Relaxed crystal structures

Rb2PtCl6 (Fm-3m), relaxed in PBE:
{"group": "Fm-3m", "cell": {"a": 10.237}, "sites": [["Rb", "8c", 0.25, 0.25, 0.25], ["Pt", "4a", 0, 0, 0], ["Cl", "24e", 0.2296, 0, 0]]}

RbSbCl6 (P42/mcm), relaxed in PBE:
{"group": "P4_2/mcm", "cell": {"a": 6.633, "c": 13.061}, "sites": [["Rb", "2b", 0, 0, 0.25], ["Sb", "2c", 0.5, 0.5, 0], ["Cl", "4i", 0.2425, 0.2425, 0], ["Cl", "8o", 0.3195, 0.3195, 0.3682]]}

Rb2NaRhCl6 (Fm-3m), relaxed in PBE:
{"group": "Fm-3m", "cell": {"a": 10.288}, "sites": [["Rb", "8c", 0.25, 0.25, 0.25], ["Rh", "4a", 0, 0, 0], ["Na", "4b", 0.5, 0.5, 0.5], ["Cl", "24e", 0.23, 0, 0]]}

Rb2PtBr2Cl4 (I4/mmm), relaxed in PBE:
{"group": "I4/mmm", "cell": {"a": 7.423, "c": 10.283}, "sites": [["Rb", "4d", 0, 0.5, 0.25], ["Pt", "2a", 0, 0, 0], ["Cl", "8h", 0.224, 0.224, 0], ["Br", "4e", 0, 0, 0.2433]]}
